Relaxed surfaces of CaNiGe (P4/nmm)

Miller indices refer to the conventional cell with roughly a = 4.2 Å, c = 6.6 Å. A slab's termination, or an adsorbate's site, needn't be the most stable one. Unless it was free, the lattice is the bulk crystal's, which may come from another functional.

A (001) slab with OH added as an adsorbate (8 Ca, 8 Ge, 1 H, 8 Ni and 1 O atoms), relaxed in RPBE with the first 14 atoms held:
26
Lattice="4.243 4.243 0 -4.243 4.243 0 0 0 26.0688" pbc="T T F"
Ca 1.061 1.061 6.303
Ca 1.061 5.304 6.303
Ge -1.061 3.182 7.168
Ge 3.182 3.182 7.168
Ni -1.061 1.061 8.405
Ni -3.182 3.182 8.405
Ni 1.061 3.182 8.405
Ni -1.061 5.304 8.405
Ge 1.061 1.061 9.651
Ge 1.061 5.304 9.651
Ca -1.061 3.182 10.573
Ca 3.182 3.182 10.573
Ca 1.061 1.061 12.996
Ca 1.061 5.304 12.996
Ge -1.054 3.179 13.964
Ge -1.054 7.428 13.964
Ni -1.07 5.304 15.142
Ni -3.173 3.177 15.213
Ni 1.07 3.188 15.213
Ni 3.168 5.304 15.172
Ge -3.11 5.304 16.322
Ge 0.967 5.304 16.341
Ca -1.06 2.899 17.502
Ca 3.183 3.465 17.502
O -1.032 1.061 18.961
H 2.786 5.304 19.832

A (001) slab with OH added as an adsorbate (8 Ca, 8 Ge, 1 H, 8 Ni and 1 O atoms), relaxed in RPBE with the first 14 atoms held:
26
Lattice="4.243 4.243 0 -4.243 4.243 0 0 0 26.0688" pbc="T T F"
Ca 1.061 1.061 6.303
Ca 1.061 5.304 6.303
Ge -1.061 3.182 7.168
Ge 3.182 3.182 7.168
Ni -1.061 1.061 8.405
Ni -3.182 3.182 8.405
Ni 1.061 3.182 8.405
Ni -1.061 5.304 8.405
Ge 1.061 1.061 9.651
Ge 1.061 5.304 9.651
Ca -1.061 3.182 10.573
Ca 3.182 3.182 10.573
Ca 1.061 1.061 12.996
Ca 1.061 5.304 12.996
Ge 3.175 3.175 13.944
Ge -1.069 3.174 13.974
Ni 1.06 3.218 15.183
Ni -1.025 5.303 15.183
Ni 3.196 5.279 15.19
Ni 1.036 7.439 15.19
Ge 1.098 1.098 16.304
Ge 1.066 5.309 16.369
Ca -1.106 3.137 17.355
Ca 3.248 3.248 17.569
O 3.89 3.89 19.433
H 4.055 4.055 20.368

A (001) slab (8 Ca, 8 Ge and 8 Ni atoms), relaxed in RPBE with the first 14 atoms held:
24
Lattice="4.243 4.243 0 -4.243 4.243 0 0 0 26.0688" pbc="T T F"
Ca 1.061 1.061 6.303
Ca 1.061 5.304 6.303
Ge -1.061 3.182 7.168
Ge 3.182 3.182 7.168
Ni -1.061 1.061 8.405
Ni -3.182 3.182 8.405
Ni 1.061 3.182 8.405
Ni -1.061 5.304 8.405
Ge 1.061 1.061 9.651
Ge 1.061 5.304 9.651
Ca -1.061 3.182 10.573
Ca 3.182 3.182 10.573
Ca 1.061 1.061 12.996
Ca 1.061 5.304 12.996
Ge -1.06 3.182 13.926
Ge 3.183 3.182 13.926
Ni -1.062 1.061 15.162
Ni -3.181 3.182 15.162
Ni 1.061 3.182 15.162
Ni -1.062 5.304 15.163
Ge 1.06 1.061 16.383
Ge 1.06 5.304 16.383
Ca -1.061 3.182 17.252
Ca 3.182 3.182 17.252
